Relaxed structures from a DFT study of Cd on Pt's site in Pt (Fm-3m)

They can include metastable forms and reference structures, such as a clean host or a free molecule. Learned potentials proposed many of the starting structures, and made any amorphous part.

A periodic cell (CdPt107), relaxed in PBEsol:
108
Lattice="0 0 11.7532 11.7532 0 0 0 11.7532 0" pbc="T T T"
Pt 1.957 0.003 1.959
Pt 5.864 0.003 1.966
Pt 9.803 0.003 1.967
Pt 3.916 1.961 1.954
Pt 7.833 1.973 1.966
Pt 11.751 1.962 1.955
Pt 1.956 3.921 1.96
Pt 5.875 3.92 1.955
Pt 9.792 3.921 1.954
Pt 3.915 5.879 1.96
Pt 7.833 5.879 1.959
Pt 11.751 5.88 1.96
Pt 1.956 7.84 1.96
Pt 5.875 7.839 1.954
Pt 9.791 7.84 1.954
Pt 3.916 9.798 1.954
Pt 7.833 9.786 1.967
Pt 11.75 9.799 1.955
Pt 0.011 0.004 3.928
Pt 3.902 0.003 3.927
Pt 7.832 0.003 3.916
Pt 1.956 1.968 3.914
Pt 5.875 1.961 3.914
Pt 9.791 1.961 3.914
Pt 3.916 3.92 3.913
Pt 7.833 3.935 3.928
Pt 11.749 3.921 3.913
Pt 1.956 5.88 3.916
Pt 5.868 5.879 3.914
Pt 9.797 5.88 3.914
Pt 3.916 7.839 3.913
Pt 7.832 7.825 3.928
Pt 11.75 7.84 3.913
Pt 1.957 9.793 3.913
Pt 5.874 9.798 3.913
Pt 9.791 9.799 3.914
Pt 1.957 0.004 5.873
Pt 5.87 0.003 5.874
Pt 9.796 0.004 5.873
Pt 3.915 1.967 5.873
Pt 7.833 1.966 5.874
Pt 11.75 1.968 5.873
Pt 1.956 3.923 5.873
Pt 5.869 3.92 5.873
Pt 9.797 3.921 5.873
Pt -0.001 5.88 5.873
Pt 3.913 5.88 5.873
Pt 7.833 5.88 5.873
Pt 1.956 7.837 5.873
Pt 5.868 7.839 5.873
Pt 9.797 7.839 5.873
Pt 3.915 9.792 5.873
Pt 7.832 9.794 5.873
Pt 11.751 9.793 5.873
Pt 0.012 0.004 7.818
Pt 3.902 0.003 7.819
Pt 7.833 0.003 7.831
Pt 1.957 1.968 7.832
Pt 5.875 1.961 7.833
Pt 9.792 1.962 7.832
Pt 3.916 3.92 7.832
Pt 7.833 3.935 7.818
Pt 11.75 3.921 7.833
Pt 1.957 5.88 7.83
Pt 5.869 5.88 7.832
Pt 9.797 5.88 7.832
Pt 3.916 7.839 7.832
Pt 7.833 7.825 7.818
Pt 11.75 7.84 7.832
Pt 1.957 9.792 7.832
Pt 5.875 9.798 7.833
Pt 9.792 9.798 7.832
Pt 1.957 0.003 9.786
Pt 5.864 0.003 9.78
Pt 9.804 0.003 9.779
Pt 3.917 1.961 9.792
Pt 7.833 1.974 9.78
Pt 11.752 1.962 9.791
Pt 1.957 3.921 9.785
Pt 5.875 3.92 9.791
Pt 9.792 3.921 9.792
Pt 3.916 5.88 9.785
Pt 7.834 5.88 9.786
Pt 11.751 5.88 9.785
Pt 1.957 7.839 9.785
Pt 5.875 7.838 9.791
Pt 9.792 7.839 9.791
Pt 3.916 9.798 9.792
Pt 7.834 9.786 9.78
Pt 11.751 9.799 9.791
Pt 0 0.004 11.75
Pt 3.914 0.003 11.749
Cd 7.834 0.003 11.749
Pt 1.957 1.966 11.75
Pt 5.864 1.973 11.75
Pt 9.804 1.973 11.749
Pt 0.012 3.935 11.749
Pt 3.902 3.934 11.75
Pt 7.834 3.923 11.749
Pt 1.957 5.88 11.75
Pt 5.871 5.879 11.75
Pt 9.797 5.88 11.749
Pt 0.012 7.826 11.749
Pt 3.902 7.825 11.75
Pt 7.834 7.837 11.75
Pt 1.957 9.794 11.75
Pt 5.864 9.786 11.75
Pt 9.803 9.787 11.75

A periodic cell (CdPt107, net moment 26 μB), relaxed in r2SCAN:
108
Lattice="0 0 11.821 11.821 0 0 0 11.821 0" pbc="T T T"
Pt 0 0 0
Pt 3.94 0 0
Cd 7.881 0 0
Pt 1.97 1.973 0
Pt 5.899 1.981 0
Pt 9.862 1.981 0
Pt 7.881 3.941 0
Pt 0.02 3.96 0
Pt 3.921 3.96 0
Pt 1.97 5.91 0
Pt 5.907 5.91 0
Pt 9.854 5.91 0
Pt 0.02 7.861 0
Pt 3.921 7.861 0
Pt 7.881 7.88 0
Pt 1.97 9.848 0
Pt 5.899 9.84 0
Pt 9.862 9.84 0
Pt 1.97 0 1.973
Pt 5.899 0 1.981
Pt 9.862 0 1.981
Pt 3.942 1.968 1.968
Pt 7.881 1.981 1.981
Pt 11.819 1.968 1.968
Pt 1.97 3.939 1.977
Pt 5.913 3.939 1.968
Pt 9.848 3.939 1.968
Pt 3.942 5.91 1.977
Pt 7.881 5.91 1.973
Pt 11.82 5.91 1.977
Pt 1.97 7.882 1.977
Pt 5.913 7.882 1.968
Pt 9.848 7.882 1.968
Pt 7.881 9.84 1.981
Pt 3.942 9.853 1.968
Pt 11.819 9.853 1.968
Pt 7.881 0 3.941
Pt 1.97 1.977 3.939
Pt 5.913 1.968 3.939
Pt 9.848 1.968 3.939
Pt 3.943 3.937 3.937
Pt 11.818 3.937 3.937
Pt 1.97 5.91 3.942
Pt 5.904 5.91 3.939
Pt 9.858 5.91 3.939
Pt 3.943 7.884 3.937
Pt 11.818 7.884 3.937
Pt 1.97 9.844 3.939
Pt 5.913 9.853 3.939
Pt 9.848 9.853 3.939
Pt 0.02 0 3.96
Pt 3.921 0 3.96
Pt 7.881 3.96 3.96
Pt 7.881 7.861 3.96
Pt 1.97 0 5.91
Pt 5.907 0 5.91
Pt 9.854 0 5.91
Pt 3.942 1.977 5.91
Pt 7.881 1.973 5.91
Pt 11.82 1.977 5.91
Pt 1.97 3.942 5.91
Pt 5.904 3.939 5.91
Pt 9.858 3.939 5.91
Pt 0.002 5.91 5.91
Pt 3.938 5.91 5.91
Pt 7.881 5.91 5.91
Pt 1.97 7.879 5.91
Pt 5.904 7.882 5.91
Pt 9.858 7.882 5.91
Pt 3.942 9.844 5.91
Pt 7.881 9.848 5.91
Pt 11.82 9.844 5.91
Pt 0.02 0 7.861
Pt 3.921 0 7.861
Pt 7.881 0 7.88
Pt 1.97 1.977 7.882
Pt 5.913 1.968 7.882
Pt 9.848 1.968 7.882
Pt 3.943 3.937 7.884
Pt 11.818 3.937 7.884
Pt 7.881 3.96 7.861
Pt 1.97 5.91 7.879
Pt 5.904 5.91 7.882
Pt 9.858 5.91 7.882
Pt 3.943 7.884 7.884
Pt 7.881 7.861 7.861
Pt 11.818 7.884 7.884
Pt 1.97 9.844 7.882
Pt 5.913 9.853 7.882
Pt 9.848 9.853 7.882
Pt 1.97 0 9.848
Pt 5.899 0 9.84
Pt 9.862 0 9.84
Pt 7.881 1.981 9.84
Pt 1.97 3.939 9.844
Pt 3.942 5.91 9.844
Pt 7.881 5.91 9.848
Pt 11.82 5.91 9.844
Pt 1.97 7.882 9.844
Pt 7.881 9.84 9.84
Pt 3.942 1.968 9.853
Pt 11.819 1.968 9.853
Pt 5.913 3.939 9.853
Pt 9.848 3.939 9.853
Pt 5.913 7.882 9.853
Pt 9.848 7.882 9.853
Pt 3.942 9.853 9.853
Pt 11.819 9.853 9.853
